Relaxed structures from a DFT study of interstitial H near the interface of amorphous HfO2 on amorphous InGa3Zn2O8

They can include metastable forms and reference structures, such as a clean host or a free molecule. Learned potentials proposed many of the starting structures, and made any amorphous part.

A periodic cell (Ga30HHf40In10O160Zn20, net moment 1 μB), relaxed in r2SCAN:
261
Lattice="11 0 0 0 11 0 0 0 25.96" pbc="T T T"
Ga 0.854 4.873 0.184
O 0.612 1.36 0.394
Ga 1.811 9.356 0.546
O 4.503 5.755 0.713
O 4.283 10.997 0.659
O 0.604 7.99 0.767
O 3.46 8.471 0.912
Zn 4.741 1.905 0.982
O 10.246 5.837 0.957
In 9.712 2.468 1.106
O 7.666 9.998 1.31
Zn 7.258 0.879 1.72
O 1.81 5.508 1.684
O 7.169 5.871 1.682
Zn 7.072 7.989 1.774
In 9.753 9.869 1.837
O 0.995 10.351 1.917
Ga 1.372 1.295 2.139
O 6.204 2.616 2.139
Zn 5.719 4.573 2.071
Ga 4.496 9.781 2.107
O 3.122 2.038 2.163
Ga 0.485 6.778 2.271
O 9.04 7.829 2.282
O 0.557 3.043 2.447
In 3.459 6.777 2.438
O 9.317 0.895 2.494
Ga 8.866 5.607 2.517
O 8.874 3.726 2.599
Zn 2.561 3.846 2.695
O 5.255 8.079 2.844
O 5.749 0.058 3.002
O 1.682 7.853 3.173
O 4.22 4.857 3.323
O 3.3 10.191 3.458
O 10.537 5.833 3.574
Zn 4.05 1.032 3.677
Zn 7.509 2.854 3.657
Ga 1.461 9.666 3.721
Ga 0.117 4.102 3.939
O 10.293 9.666 3.999
O 1.132 0.758 4.052
O 8.084 6.108 4.234
In 10.054 0.841 4.548
In 9.06 7.959 4.451
Ga 6.727 10.652 4.492
O 1.847 4.403 4.59
Ga 5.496 7.811 4.702
O 7.102 8.886 4.711
O 3.562 6.907 4.777
O 7.979 1.022 4.937
O 6.551 3.644 5.088
Ga 3.507 5.047 5.087
O 3.647 2.057 5.203
O 10.226 3.068 5.172
Ga 7.308 5.203 5.601
O 1.61 9.312 5.591
O 5.914 6.389 5.807
O 5.838 0.264 5.986
In 1.916 1.194 5.981
Ga 2.757 7.992 6.03
Zn 5.049 2.881 6.126
O 4.556 8.684 6.29
O 9.722 7.881 6.426
O 10.807 0.329 6.583
Zn 10.979 9.317 6.65
Ga 7.444 1.148 6.789
O 3.691 4.617 6.922
Ga 10.469 3.343 6.983
Ga 4.708 10.358 7.079
O 8.27 5.159 7.226
O 1.193 2.661 7.263
Zn 5.508 7.269 7.43
O 3.008 10.998 7.377
O 6.277 2.39 7.515
O 2.098 7.177 7.543
O 9.08 2.248 7.595
Zn 1.779 5.182 7.583
Ga 8.908 6.86 7.692
O 8.278 10.707 7.734
O 10.934 4.801 8.068
O 7.287 7.688 8.249
Ga 9.882 0.559 8.253
O 5.688 10.328 8.617
O 0.323 9.735 8.655
In 7.708 3.556 8.764
Ga 2.131 10.267 8.841
Ga 4.276 4.63 8.85
O 4.554 6.697 8.948
Ga 7.378 9.476 8.86
Zn 1.854 2.499 8.996
Zn 5.429 1.493 9.153
O 3.841 2.811 9.161
O 9.908 6.985 9.259
Ga 2.752 7.29 9.346
O 6.066 4.676 9.425
O 3.366 9.09 9.521
O 2.546 5.356 9.601
O 7.205 1.819 9.811
Ga 10.33 5.291 9.844
O 1.959 0.678 9.957
Ga 10.637 8.595 10.024
O 9.929 0.956 10.087
In 6.34 6.63 10.196
O 8.872 9.333 10.153
O 9.202 3.901 10.275
O 1.274 7.722 10.536
O 6.415 8.811 10.52
Ga 4.77 9.814 10.608
O 4.824 0.622 10.774
O 1.362 3.037 10.791
Ga 8.288 1.168 11.028
Zn 0.499 0.334 11.116
In 3.34 1.932 11.229
Ga 2.03 4.781 11.371
O 8.013 6.035 11.361
O 0.169 5.223 11.507
Ga 7.86 9.186 11.701
O 3.645 3.934 11.805
O 0.06 9.534 11.835
O 5.132 6.59 11.907
In 10.489 3.052 11.953
H 8.011 6.702 12.089
Zn 8.011 4.276 12.277
O 4.495 9.265 12.341
O 7.594 10.904 12.253
Ga 1.167 8.003 12.426
O 8.416 2.263 12.506
Ga 4.886 4.96 12.572
O 0.052 1.207 12.818
O 2.144 6.288 12.794
O 2.882 0.895 12.969
O 7.709 8.037 13.081
O 6.349 4.079 13.188
Zn 5.72 8.001 13.15
O 10.626 7.374 13.343
O 1.181 3.611 13.433
Zn 10.386 10.387 13.457
O 9.557 4.362 13.646
Zn 3.507 10.162 13.613
Hf 0.271 5.497 13.777
O 2.112 8.6 14.009
Hf 7.414 0.966 14.101
Hf 1.614 1.824 14.165
O 4.271 5.225 14.385
Zn 9.053 7.566 14.5
Hf 3.19 6.927 14.666
O 8.902 10.756 14.683
O 5.725 2.036 14.826
O 4.968 7.937 14.931
O 0.508 10.749 15.04
Hf 5.644 4.021 15.161
O 6.148 10.629 15.248
O 8.533 2.228 15.328
O 1.647 5.703 15.305
O 3.091 2.457 15.519
O 3.272 10.575 15.493
O 10.09 5.965 15.552
O 7.245 5.121 15.671
Hf 9.072 4.196 15.797
O 0.5 2.078 15.851
O 8.023 8.039 16.028
Hf 9.94 0.857 16.113
Hf 1.58 9.448 16.148
Hf 4.609 0.92 16.17
Hf 6.178 8.885 16.396
O 2.733 7.68 16.575
O -0.001 8.105 16.69
O 10.94 4.11 16.991
Hf 0.684 6.192 17.036
O 5.371 3.997 17.15
Hf 1.854 2.981 17.168
O 10.087 10.393 17.5
O 5.976 1.221 17.639
O 5.513 7.213 17.56
O 8.437 4.276 17.706
Hf 9.136 8.505 17.731
O 4.896 9.769 17.818
O 9.518 1.832 17.891
O 3.498 1.851 17.908
Hf 6.813 5.61 17.865
O 7.46 9.66 17.934
O 2.121 10.129 17.88
O 2.172 4.843 17.98
Hf 3.697 8.088 18.42
O 1.044 1.824 18.61
O 8.246 6.853 18.632
Hf 5.272 2.825 18.858
Hf 10.074 3.647 18.879
O 10.758 5.769 18.869
O 1.677 7.531 18.971
Hf 6.428 10.954 19.238
Hf 10.083 0.43 19.265
Hf 2.671 0.505 19.34
O 6.112 4.738 19.509
O 10.144 8.444 19.528
O 3.854 6.444 19.65
O 6.928 2.085 19.823
Hf 1.792 5.64 19.902
O 4.631 0.938 20.005
O 3.282 9.426 20.069
O 8.37 10.813 20.116
O 8.861 4.53 20.232
O 0.785 10.783 20.175
O 0.727 3.934 20.32
O 4.153 3.453 20.446
Hf 9.473 6.504 20.424
O 9.865 2.095 20.466
Hf 0.97 8.773 20.502
O 6.143 9.759 20.937
O 2.352 1.614 21.146
Hf 4.734 5.333 21.206
O 0.411 6.8 21.245
Hf 7.612 3.289 21.286
O 8.058 7.693 21.289
Hf 0.555 2.331 21.54
O 2.655 5.614 21.736
Hf 8.117 9.634 21.809
Hf 4.369 9.061 21.867
O 10.268 9.49 21.921
Hf 4.195 2.026 22.026
O 6.633 4.913 22.019
O 5.294 7.198 22.005
O 2.28 8.452 22.139
O 9.148 5.72 22.431
O 6.213 2.162 22.5
O 4.213 10.977 22.522
O 8.688 2.847 22.942
O 4.227 3.994 22.911
Hf 7.252 6.688 22.932
O 0.463 3.506 23.138
Hf 1.622 6.774 23.076
O 0.421 0.956 23.232
O 7.226 8.711 23.486
O 8.676 10.774 23.488
Hf 10.663 10.167 23.738
Hf 9.633 4.42 23.89
O 0.298 8.209 23.945
O 3.155 1.729 24.026
O 4.277 8.939 24.01
Hf 7.096 2.215 24.403
O 3.1 6.383 24.392
O 0.306 5.808 24.515
O 5.793 5.982 24.452
Hf 3.912 10.874 24.562
O 6.061 0.322 24.669
Hf 1.25 2.199 24.675
O 8.502 6.525 24.698
Hf 4.131 4.501 24.802
O 1.908 10.302 24.947
O 8.023 3.926 25.086
Hf 7.495 9.987 25.149
O 5.411 3.016 25.4
Hf 10.182 7.381 25.407
Hf 4.643 7.473 25.35
O 10.66 3.514 25.534
O 2.318 3.841 25.473
O 9.607 9.428 25.516
Zn 7.187 5.496 25.791
O 8.202 1.283 25.874
O 6.309 8.392 25.938

A periodic cell (Ga30HHf40In10O160Zn20, charge -1), relaxed in r2SCAN:
261
Lattice="11 0 0 0 11 0 0 0 25.96" pbc="T T T"
O 6.317 8.365 0.022
Ga 0.878 4.832 0.207
O 0.622 1.301 0.345
Ga 1.839 9.316 0.567
O 4.52 5.728 0.746
O 4.313 10.971 0.659
O 0.629 7.954 0.762
O 3.49 8.447 0.941
Zn 4.766 1.879 0.98
O 10.271 5.803 0.951
In 9.706 2.444 1.068
O 7.68 9.96 1.342
Zn 7.264 0.852 1.722
O 1.845 5.499 1.691
O 7.182 5.863 1.691
Zn 7.084 7.962 1.822
In 9.777 9.849 1.824
O 1.012 10.342 1.907
Ga 1.389 1.288 2.101
O 3.146 2.022 2.147
O 6.221 2.612 2.128
Zn 5.716 4.571 2.106
Ga 4.525 9.766 2.115
O 0.561 3.028 2.332
Ga 0.518 6.765 2.271
O 9.085 7.803 2.284
O 9.324 0.883 2.465
Ga 8.899 5.603 2.498
In 3.481 6.782 2.517
O 8.886 3.719 2.554
Zn 2.632 3.835 2.666
O 5.25 8.083 2.929
O 5.768 0.06 3.004
O 1.692 7.874 3.154
O 4.227 4.892 3.37
O 3.313 10.202 3.426
Zn 7.563 2.817 3.631
O 10.58 5.794 3.554
Zn 4.042 1.022 3.699
Ga 1.489 9.684 3.722
Ga 0.138 4.051 3.849
O 1.171 0.787 4.029
O 10.319 9.676 3.962
O 8.133 6.117 4.201
In 10.088 0.821 4.504
O 1.87 4.218 4.515
In 9.109 7.963 4.455
Ga 6.754 10.661 4.487
O 7.163 8.906 4.691
Ga 5.512 7.912 4.812
O 8.016 1.013 4.915
O 3.42 6.879 4.873
O 10.216 2.981 5.022
O 6.565 3.584 5.037
Ga 3.396 5.046 5.133
O 3.695 1.994 5.257
Ga 7.249 5.191 5.468
O 1.654 9.387 5.576
O 5.898 6.405 5.743
O 5.893 0.247 5.995
In 1.915 1.259 6.007
Ga 2.786 8.07 6.106
Zn 5.06 2.949 6.176
O 4.548 8.759 6.242
O 9.854 7.908 6.377
O 10.827 0.357 6.526
Zn 0.06 9.357 6.676
Ga 7.475 1.128 6.768
Ga 10.442 3.438 6.793
O 3.964 4.543 6.802
O 8.115 5.158 7.105
Ga 4.758 10.361 7.12
O 10.632 5.192 7.215
O 1.047 2.659 7.309
O 3.065 0.077 7.409
O 6.329 2.35 7.547
Ga 9.182 6.65 7.543
O 9.102 2.327 7.56
Zn 5.906 6.69 7.605
O 2.02 7.548 7.699
O 8.336 10.772 7.764
O 7.539 7.655 8.1
Ga 9.951 0.642 8.211
Zn 0.945 5.966 8.245
O 5.806 10.394 8.618
In 7.72 3.666 8.658
Ga 4.11 4.777 8.7
O 0.37 9.935 8.658
O 6.046 4.962 8.842
Ga 7.446 9.375 8.787
Ga 2.192 10.458 8.913
Zn 1.738 2.768 9.021
O 4.486 6.778 9.002
Zn 5.468 1.604 9.134
O 3.771 2.983 9.141
O 10.24 6.971 9.152
Ga 2.818 7.509 9.44
O 2.331 5.536 9.566
O 3.418 9.291 9.611
O 1.914 0.892 9.979
Ga 10.693 8.762 9.985
O 9.89 1.067 10.054
O 7.128 2.175 10.103
O 8.918 9.393 10.093
O 9.006 4.181 10.306
In 6.245 6.559 10.377
O 6.391 8.769 10.443
Ga 9.568 5.911 10.594
O 1.311 7.927 10.587
Ga 4.9 9.941 10.63
O 4.797 0.768 10.692
O 1.162 3.248 10.783
Ga 8.25 0.992 10.963
O 8.179 6.915 11.132
Zn 0.482 0.544 11.179
In 3.342 2.132 11.161
H 6.377 4.759 11.183
Ga 1.862 4.944 11.407
Ga 7.916 8.849 11.628
O 3.559 4.154 11.686
O 10.965 5.428 11.672
Zn 7.174 3.484 11.756
O 0.049 9.688 11.828
In 10.288 3.196 11.973
O 5.059 6.696 12.087
O 7.577 10.747 12.14
O 4.561 9.514 12.388
O 8.369 2.125 12.488
Ga 1.113 8.134 12.479
Ga 4.879 4.981 12.626
O 2.046 6.414 12.783
O 2.894 1.127 12.917
O 0.061 1.369 12.91
Zn 5.676 8.186 13.231
O 5.957 3.65 13.309
O 7.589 8.316 13.335
O 1.204 3.836 13.354
O 10.584 7.522 13.441
Zn 10.316 10.488 13.428
Zn 3.398 10.337 13.57
O 9.546 4.302 13.689
Hf 0.138 5.587 13.837
O 2.13 8.706 14.005
Hf 7.344 0.864 14.068
Hf 1.705 2.127 14.122
O 4.189 5.265 14.381
Zn 8.977 7.703 14.499
Hf 3.134 6.942 14.628
O 8.813 10.731 14.67
O 5.658 1.788 15.023
O 4.895 7.916 14.981
O 0.248 10.494 15.123
O 8.492 2.157 15.3
Hf 5.178 3.747 15.255
O 1.577 5.766 15.288
O 6.17 10.42 15.265
O 3.044 10.812 15.431
O 3.11 2.918 15.486
Hf 8.789 4.189 15.636
O 9.984 5.901 15.612
O 6.951 4.931 15.66
O 0.654 1.897 15.829
Hf 9.925 0.826 16.076
O 8.029 7.881 16.139
Hf 1.536 9.421 16.141
Hf 4.727 0.496 16.334
Hf 6.187 8.684 16.395
O 2.685 7.665 16.57
O 10.955 8.057 16.786
O 10.995 4.011 16.979
Hf 0.604 6.123 17.022
Hf 1.869 2.959 17.195
O 5.273 3.934 17.265
O 4.751 9.713 17.534
O 9.925 10.372 17.527
O 8.432 4.269 17.645
O 5.469 7.135 17.615
O 6.048 1.117 17.756
Hf 9.094 8.449 17.811
O 3.509 1.728 17.864
O 9.55 1.817 17.866
Hf 6.761 5.501 17.862
O 2.09 10.075 17.9
O 2.162 4.829 17.987
O 7.346 9.537 18.051
Hf 3.647 8.038 18.401
O 1.05 1.736 18.651
O 8.19 6.775 18.698
Hf 10.056 3.621 18.812
Hf 5.27 2.727 18.899
O 10.74 5.733 18.878
O 1.677 7.515 19.037
Hf 10.162 0.435 19.237
Hf 2.682 0.439 19.345
Hf 6.559 10.955 19.37
O 6.136 4.641 19.557
O 10.114 8.373 19.591
O 3.842 6.375 19.651
O 6.973 2.038 19.884
Hf 1.788 5.608 19.903
O 4.657 0.889 20.036
O 3.421 9.387 20.033
O 8.853 4.473 20.206
O 0.81 10.708 20.198
O 8.47 10.778 20.172
O 0.739 3.893 20.29
Hf 9.446 6.434 20.427
O 9.873 2.069 20.46
O 4.14 3.397 20.463
Hf 0.917 8.712 20.549
O 6.214 9.754 21.033
O 2.36 1.56 21.154
Hf 4.729 5.283 21.201
Hf 7.628 3.283 21.306
O 0.395 6.734 21.286
O 8.082 7.655 21.342
Hf 0.567 2.314 21.512
O 2.657 5.564 21.745
Hf 4.4 9.017 21.864
Hf 8.183 9.59 21.865
Hf 4.195 1.978 22.043
O 5.313 7.157 22.005
O 10.315 9.437 21.979
O 6.616 4.876 22.055
O 2.308 8.404 22.119
O 9.118 5.63 22.424
O 6.21 2.127 22.52
O 4.208 10.928 22.533
O 4.221 3.954 22.926
Hf 7.256 6.643 22.948
O 8.682 2.808 22.973
O 0.461 3.477 23.122
Hf 1.645 6.731 23.082
O 0.45 0.922 23.229
O 7.28 8.663 23.542
O 8.723 10.738 23.531
Hf 10.719 10.14 23.787
Hf 9.639 4.385 23.908
O 3.172 1.683 24.04
O 0.335 8.171 23.968
O 4.307 8.889 24.023
Hf 7.099 2.173 24.405
O 3.123 6.349 24.408
O 0.328 5.767 24.52
O 5.812 5.949 24.481
Hf 3.928 10.823 24.566
O 6.079 0.275 24.666
Hf 1.265 2.181 24.653
O 8.536 6.447 24.701
Hf 4.147 4.474 24.809
O 1.929 10.235 24.951
O 8.053 3.86 25.14
Hf 7.516 9.956 25.177
O 5.425 2.983 25.397
Hf 10.205 7.338 25.41
Hf 4.659 7.436 25.386
O 10.688 3.481 25.525
O 2.339 3.809 25.486
O 9.636 9.39 25.551
Zn 7.205 5.441 25.809
O 8.2 1.22 25.88

A periodic cell (Ga30HHf40In10O160Zn20, charge +1), relaxed in r2SCAN:
261
Lattice="11 0 0 0 11 0 0 0 25.96" pbc="T T T"
Ga 0.857 4.872 0.178
O 0.598 1.351 0.391
Ga 1.806 9.356 0.548
O 4.499 5.752 0.741
O 4.294 10.99 0.672
O 0.56 8.026 0.804
O 3.449 8.464 0.928
Zn 4.744 1.902 0.966
O 10.249 5.842 0.958
In 9.716 2.456 1.095
O 7.669 9.991 1.316
Zn 7.25 0.866 1.715
O 1.807 5.508 1.686
O 7.163 5.853 1.684
Zn 7.063 7.975 1.766
In 9.755 9.854 1.823
O 1.003 10.36 1.925
Ga 1.37 1.293 2.128
O 6.201 2.611 2.147
Zn 5.695 4.571 2.061
Ga 4.499 9.766 2.107
O 3.12 2.037 2.152
Ga 0.488 6.774 2.274
O 9.012 7.814 2.295
O 0.563 3.033 2.443
In 3.458 6.766 2.45
O 9.317 0.89 2.5
Ga 8.867 5.622 2.507
O 8.914 3.734 2.596
Zn 2.552 3.843 2.699
O 5.254 8.067 2.858
O 5.754 0.05 3.016
O 1.685 7.842 3.186
O 4.212 4.841 3.354
O 3.307 10.18 3.464
Zn 4.032 1.023 3.645
Zn 7.537 2.874 3.613
O 10.531 5.836 3.578
Ga 1.464 9.657 3.712
Ga 0.092 4.093 3.922
O 10.294 9.649 3.984
O 1.135 0.753 4.056
O 8.076 6.099 4.239
In 9.052 7.951 4.449
In 10.057 0.82 4.537
Ga 6.721 10.64 4.507
O 1.822 4.396 4.585
Ga 5.496 7.787 4.709
O 7.092 8.877 4.746
O 3.56 6.901 4.794
O 7.996 0.974 4.963
O 6.596 3.612 5.072
Ga 3.473 5.032 5.107
O 3.625 2.062 5.178
O 10.223 3.048 5.165
Ga 7.31 5.186 5.602
O 1.623 9.33 5.584
O 5.906 6.359 5.814
O 5.818 0.296 5.982
In 1.916 1.147 5.977
Zn 5.16 2.672 6.003
Ga 2.771 8.011 6.032
O 4.573 8.681 6.293
O 9.728 7.865 6.416
O 10.793 0.284 6.561
Zn 10.996 9.284 6.648
Ga 7.498 1.129 6.815
Ga 10.484 3.31 6.972
O 3.575 4.717 6.952
Ga 4.724 10.349 7.087
O 8.283 5.149 7.217
O 1.155 2.553 7.279
Zn 5.514 7.25 7.433
O 3.02 10.982 7.377
O 6.306 2.376 7.499
O 9.091 2.219 7.59
Zn 1.749 5.285 7.597
O 2.07 7.273 7.567
Ga 8.911 6.852 7.687
O 8.297 10.677 7.744
O 10.95 4.78 8.037
O 7.294 7.675 8.243
Ga 9.914 0.52 8.25
O 5.71 10.328 8.612
O 0.323 9.753 8.654
In 7.715 3.559 8.754
Ga 4.252 4.648 8.818
Ga 7.384 9.457 8.866
Ga 2.138 10.279 8.855
Zn 1.86 2.532 8.993
O 4.547 6.724 8.954
Zn 5.427 1.525 9.147
O 3.84 2.831 9.142
O 9.941 6.978 9.231
O 6.06 4.7 9.345
Ga 2.758 7.318 9.365
O 3.373 9.114 9.542
O 2.535 5.387 9.604
O 7.204 1.833 9.805
Ga 10.346 5.285 9.828
O 1.952 0.697 9.951
Ga 10.642 8.599 10.029
O 9.931 0.936 10.072
O 9.225 3.893 10.227
In 6.325 6.622 10.201
O 8.876 9.305 10.15
O 1.276 7.742 10.54
O 6.42 8.809 10.514
Ga 4.786 9.831 10.619
O 4.813 0.641 10.748
O 1.363 3.056 10.782
Ga 8.297 1.181 11.014
Zn 0.504 0.345 11.122
In 3.33 1.945 11.23
O 8.008 6.014 11.338
Ga 2.029 4.798 11.376
O 0.162 5.232 11.498
Ga 7.864 9.189 11.703
O 3.649 3.948 11.784
O 0.056 9.541 11.832
O 5.126 6.595 11.91
In 10.49 3.07 11.959
H 8.021 6.69 12.059
O 7.609 10.912 12.236
Zn 8.006 4.282 12.306
Ga 1.162 8.011 12.434
O 4.538 9.297 12.354
O 8.426 2.282 12.484
Ga 4.875 4.967 12.586
O 0.047 1.218 12.81
O 2.141 6.291 12.79
O 2.87 0.893 12.956
O 7.719 8.023 13.066
O 6.337 4.078 13.189
Zn 5.73 8 13.159
O 10.625 7.376 13.343
O 1.182 3.615 13.424
Zn 10.385 10.399 13.455
O 9.557 4.369 13.644
Zn 3.509 10.167 13.616
Hf 0.272 5.501 13.784
O 2.119 8.606 13.999
Hf 7.407 0.963 14.103
Hf 1.612 1.824 14.167
O 4.264 5.226 14.391
Zn 9.054 7.563 14.505
Hf 3.191 6.934 14.674
O 8.901 10.758 14.677
O 5.72 2.038 14.829
O 4.972 7.938 14.931
O 0.516 10.764 15.033
Hf 5.642 4.022 15.17
O 6.153 10.632 15.242
O 8.523 2.23 15.32
O 1.646 5.709 15.308
O 3.084 2.454 15.519
O 3.27 10.576 15.493
O 10.089 5.963 15.553
O 7.247 5.119 15.673
O 0.486 2.096 15.843
Hf 9.072 4.194 15.807
O 8.023 8.042 16.027
Hf 9.937 0.863 16.11
Hf 4.606 0.919 16.175
Hf 1.573 9.456 16.154
Hf 6.179 8.888 16.399
O 2.733 7.692 16.574
O 10.998 8.106 16.688
O 10.939 4.117 17
Hf 0.682 6.194 17.042
Hf 1.85 2.985 17.17
O 5.366 4.007 17.155
O 10.094 10.396 17.492
O 5.977 1.227 17.639
O 5.514 7.221 17.563
O 8.436 4.28 17.712
Hf 9.137 8.509 17.731
O 4.894 9.78 17.812
O 9.517 1.837 17.886
O 3.497 1.853 17.908
Hf 6.813 5.615 17.87
O 7.462 9.666 17.931
O 2.118 10.131 17.884
O 2.172 4.846 17.983
Hf 3.697 8.094 18.423
O 1.042 1.825 18.609
O 8.247 6.858 18.636
Hf 5.271 2.829 18.86
Hf 10.073 3.652 18.886
O 10.758 5.774 18.878
O 1.677 7.534 18.973
Hf 6.428 10.959 19.237
Hf 10.081 0.432 19.26
Hf 2.671 0.507 19.341
O 6.116 4.74 19.516
O 10.144 8.45 19.529
O 3.856 6.449 19.652
O 6.926 2.088 19.825
Hf 1.792 5.642 19.906
O 4.632 0.941 20.008
O 3.284 9.43 20.07
O 8.37 10.815 20.116
O 8.864 4.537 20.244
O 0.781 10.788 20.179
O 0.731 3.933 20.324
O 4.153 3.456 20.448
Hf 9.472 6.512 20.429
O 9.866 2.096 20.461
Hf 0.969 8.778 20.502
O 6.14 9.759 20.933
O 2.356 1.61 21.149
Hf 4.734 5.336 21.205
Hf 7.607 3.295 21.285
O 0.411 6.805 21.252
O 8.055 7.696 21.298
Hf 0.557 2.325 21.534
O 2.657 5.62 21.74
Hf 8.109 9.639 21.808
Hf 4.37 9.062 21.867
O 10.261 9.488 21.927
Hf 4.198 2.024 22.023
O 6.63 4.917 22.028
O 5.291 7.199 22.013
O 2.281 8.457 22.14
O 6.214 2.165 22.507
O 9.145 5.728 22.451
O 4.22 10.976 22.53
O 8.693 2.839 22.936
O 4.223 3.99 22.912
Hf 7.245 6.694 22.938
O 0.47 3.497 23.138
Hf 1.624 6.782 23.075
O 0.424 0.952 23.233
O 7.204 8.722 23.486
O 8.667 10.778 23.494
Hf 10.655 10.17 23.738
Hf 9.645 4.406 23.875
O 3.161 1.729 24.035
O 0.311 8.219 23.96
O 4.27 8.935 24.019
Hf 7.102 2.217 24.401
O 3.091 6.376 24.408
O 0.305 5.81 24.515
O 5.781 5.98 24.467
Hf 3.919 10.873 24.566
O 6.065 0.329 24.686
Hf 1.254 2.193 24.673
O 8.481 6.57 24.717
Hf 4.128 4.496 24.796
O 1.917 10.312 24.962
O 8.03 3.934 25.072
Hf 7.489 9.978 25.146
O 5.418 3.022 25.41
Hf 10.181 7.378 25.402
Hf 4.629 7.469 25.355
O 10.664 3.515 25.534
O 2.319 3.835 25.482
O 9.6 9.431 25.521
Zn 7.19 5.494 25.787
O 8.201 1.297 25.892
O 6.289 8.398 25.952
